Relaxed surfaces of TlErZnS3 (R-3m)

Miller indices refer to the conventional cell with roughly a = 3.9 Å, c = 64.1 Å. A slab's termination, or an adsorbate's site, needn't be the most stable one. Unless it was free, the lattice is the bulk crystal's, which may come from another functional.

A (0001) slab (4 Er, 12 S, 4 Tl and 4 Zn atoms), relaxed in r2SCAN+rVV10 with the first 14 atoms held:
24
Lattice="3.8916 0 0 0 6.7404 0 0 0 36.5867" pbc="T T F"
S 0 0 12.899
S 1.946 3.37 12.899
Tl 0 2.247 15.161
Tl 1.946 5.617 15.161
S 1.946 1.123 17.481
S 0 4.494 17.481
Zn 0 0 18.272
Zn 1.946 3.37 18.272
S 0 0 20.589
S 1.946 3.37 20.589
Er 0 2.247 22.054
Er 1.946 5.617 22.054
S 1.946 1.123 23.519
S 0 4.494 23.519
Tl 0 0.087 8.027
S 0 2.241 9.917
S 1.946 5.632 9.883
Er 1.946 1.137 11.402
Er 0 4.477 11.397
Zn 1.946 1.064 25.816
Zn 0 4.556 25.858
S 1.946 3.343 26.616
S 0 0.028 26.655
Tl 0 2.23 28.582

A (1 0 -1 10) slab (8 Er, 24 S, 8 Tl and 8 Zn atoms), relaxed in r2SCAN+rVV10:
48
Lattice="3.8916 0 0 0 24.087 0 0 0 25.7645" pbc="T T F"
S 0 6.959 7.976
Tl 0 16.792 7.953
S 1.946 19.091 8.038
S 1.946 13.912 8.312
Zn 0 12.728 8.423
Tl 0 1.334 8.507
Er 0 20.89 8.507
Er 1.946 8.523 8.617
S 0 10.482 8.643
S 1.946 22.721 8.609
S 1.946 3.717 8.852
Zn 0 4.993 9.249
Zn 1.946 14.425 10.631
S 0 15.625 11.11
Tl 1.946 18.329 11.124
S 0 20.74 11.055
S 1.946 8.622 11.211
Er 1.946 22.62 11.337
Er 0 10.445 11.403
Tl 1.946 2.948 11.643
S 0 5.461 11.63
S 0 0.332 11.7
S 1.946 12.287 11.672
Zn 1.946 6.533 12.32
Zn 0 15.982 13.444
S 0 10.228 14.092
S 1.946 17.054 14.134
Tl 0 19.567 14.121
S 1.946 22.183 14.064
Er 1.946 12.07 14.361
Er 0 23.983 14.428
Tl 0 4.186 14.641
S 0 13.893 14.553
S 1.946 1.775 14.71
S 1.946 6.89 14.655
Zn 0 8.09 15.134
Zn 1.946 17.522 16.515
S 0 18.798 16.912
S 1.946 12.033 17.122
Er 0 13.992 17.147
S 0 23.881 17.156
Er 1.946 1.625 17.258
Zn 1.946 9.787 17.342
Tl 1.946 21.181 17.258
S 0 8.603 17.453
S 0 3.424 17.726
Tl 1.946 5.724 17.811
S 1.946 15.556 17.788

A (0001) slab (8 Er, 24 S, 8 Tl and 8 Zn atoms), relaxed in r2SCAN+rVV10 with the first 28 atoms held:
48
Lattice="3.8916 0 0 0 6.7404 0 0 0 57.8935" pbc="T T F"
S 1.946 1.123 17.481
S 0 4.494 17.481
Zn 0 0 18.272
Zn 1.946 3.37 18.272
S 0 0 20.589
S 1.946 3.37 20.589
Er 0 2.247 22.054
Er 1.946 5.617 22.054
S 1.946 1.123 23.519
S 0 4.494 23.519
Zn 1.946 1.123 25.837
Zn 0 4.494 25.837
S 0 0 26.627
S 1.946 3.37 26.627
Tl 0 2.247 28.947
Tl 1.946 5.617 28.947
S 1.946 1.123 31.209
S 0 4.494 31.209
Er 0 0 32.707
Er 1.946 3.37 32.707
S 0 2.247 34.206
S 1.946 5.617 34.206
Tl 1.946 1.123 36.468
Tl 0 4.494 36.468
S 0 0 38.788
S 1.946 3.37 38.788
Zn 0 2.247 39.578
Zn 1.946 5.617 39.578
Tl 0 0.093 8.021
S 0 2.23 9.927
S 1.946 5.641 9.877
Er 1.946 1.134 11.417
Er 0 4.478 11.381
S 1.946 3.394 12.893
S 0 6.714 12.905
Tl 0 2.244 15.162
Tl 1.946 5.618 15.161
S 0 2.251 41.895
S 1.946 5.614 41.897
Er 1.946 1.127 43.357
Er 0 4.491 43.365
S 0 0 44.799
S 1.946 3.371 44.854
Zn 0 6.684 47.102
Zn 1.946 3.432 47.186
S 0 2.215 47.93
S 1.946 5.654 47.952
Tl 1.946 1.098 49.894
